Relaxed structures: P213 RuSi(110) on F-43m InSb(110)

1 cell of RuSi(110) on 1 of InSb(110), with [001] along [1-10]; the film is strained by −1.8% and −1.8% in the plane and +1.6% along its normal. The learned potential PET-MAD placed the film on the substrate, for up to three pairs of terminations. DFT then relaxed up to 6 Å on each side of the interface, with the rest of the substrate held and the rest of the film rigid, and the same atoms of each slab alone.

The interface (10 In, 28 Ru, 10 Sb and 28 Si atoms), relaxed in r2SCAN+rVV10:
76
Lattice="4.6157 0 0 0 6.5275 0 0 0 60.48" pbc="T T F"
Sb 0 5.098 7.582
In 2.305 3.734 8.399
In 0.006 6.472 10.083
Sb 2.314 1.583 10.178
In 2.308 3.264 12.452
Sb 0 4.896 12.452
In 0 0 14.76
Sb 2.308 1.632 14.76
In 2.308 3.264 17.067
Sb 0 4.896 17.067
In 0 0 19.375
Sb 2.308 1.632 19.375
In 2.308 3.264 21.683
Sb 0 4.896 21.683
In 0 0 23.991
Sb 2.308 1.632 23.991
In 2.374 3.358 26.189
Sb 0.07 4.988 26.375
Sb 2.442 1.879 28.706
In 3.754 5.879 28.96
Si 1.331 4.309 30.049
Ru 3.68 3.571 30.489
Si 0.466 1.649 30.593
Ru 2.639 1.143 31.386
Ru 0.33 5.964 31.422
Si 2.744 5.425 32.172
Ru 1.377 3.474 32.273
Si 3.577 2.74 32.842
Si 1.258 1.03 33.312
Ru 3.675 0.294 33.915
Si 0.435 4.923 33.915
Ru 2.605 4.328 34.718
Ru 0.295 2.686 34.797
Ru 1.377 0.191 35.602
Si 2.737 2.112 35.595
Si 3.576 5.966 36.182
Si 1.265 4.318 36.689
Si 0.434 1.643 37.275
Ru 3.683 3.561 37.267
Ru 2.606 1.064 38.083
Ru 0.295 5.954 38.165
Ru 1.377 3.454 38.978
Si 2.737 5.375 38.972
Si 3.576 2.702 39.559
Si 1.265 1.054 40.066
Ru 3.683 0.297 40.643
Si 0.434 4.907 40.651
Ru 0.295 2.691 41.541
Ru 2.606 4.328 41.459
Si 2.737 2.112 42.348
Ru 1.377 0.191 42.355
Si 3.576 5.966 42.935
Si 1.265 4.318 43.442
Si 0.434 1.643 44.027
Ru 3.683 3.561 44.02
Ru 2.606 1.064 44.836
Ru 0.295 5.954 44.918
Ru 1.377 3.454 45.731
Si 2.737 5.375 45.724
Si 3.576 2.702 46.311
Si 1.265 1.054 46.818
Ru 3.683 0.297 47.396
Si 0.434 4.907 47.404
Ru 2.619 4.332 48.184
Ru 0.304 2.683 48.281
Ru 1.358 0.182 49.092
Si 2.743 2.084 49.098
Si 3.593 6.007 49.699
Si 1.294 4.284 50.156
Ru 3.701 3.602 50.677
Si 0.449 1.606 50.925
Ru 2.702 1.077 51.504
Ru 0.37 5.873 51.656
Si 2.709 5.346 52.29
Ru 1.351 3.382 52.406
Si 3.64 2.8 52.926

The strained slab of P213 RuSi(110) alone (28 Ru and 28 Si atoms), relaxed in r2SCAN+rVV10:
56
Lattice="4.6157 0 0 0 6.5275 0 0 0 36" pbc="T T F"
Si 1.345 4.149 6.556
Si 0.409 1.583 7.119
Ru 3.665 3.517 7.117
Ru 2.664 1.043 7.859
Ru 0.387 5.881 8.005
Si 2.741 5.311 8.556
Ru 1.381 3.351 8.842
Si 3.599 2.647 9.333
Si 1.261 0.952 9.78
Ru 3.661 0.199 10.401
Si 0.44 4.845 10.41
Ru 2.607 4.235 11.24
Ru 0.289 2.588 11.328
Ru 1.366 0.092 12.104
Si 2.726 2.013 12.097
Si 3.565 5.867 12.684
Si 1.254 4.219 13.191
Si 0.423 1.544 13.777
Ru 3.672 3.462 13.769
Ru 2.595 0.966 14.585
Ru 0.284 5.855 14.667
Ru 1.366 3.356 15.48
Si 2.726 5.277 15.474
Si 3.565 2.603 16.061
Si 1.254 0.955 16.568
Ru 3.672 0.198 17.145
Si 0.423 4.808 17.153
Ru 0.284 2.592 18.043
Ru 2.595 4.229 17.962
Ru 1.366 0.092 18.857
Si 2.726 2.013 18.85
Si 3.565 5.867 19.437
Si 1.254 4.219 19.944
Si 0.423 1.544 20.529
Ru 3.672 3.462 20.522
Ru 2.595 0.966 21.338
Ru 0.284 5.855 21.42
Ru 1.366 3.356 22.233
Si 2.726 5.277 22.226
Si 3.565 2.603 22.813
Si 1.254 0.955 23.32
Ru 3.672 0.198 23.898
Si 0.423 4.808 23.906
Ru 2.608 4.233 24.686
Ru 0.293 2.584 24.784
Ru 1.347 0.083 25.594
Si 2.732 1.985 25.6
Si 3.582 5.908 26.201
Si 1.283 4.185 26.658
Ru 3.691 3.504 27.179
Si 0.439 1.507 27.427
Ru 2.691 0.978 28.006
Ru 0.36 5.774 28.158
Si 2.698 5.247 28.792
Ru 1.34 3.283 28.908
Si 3.629 2.701 29.428
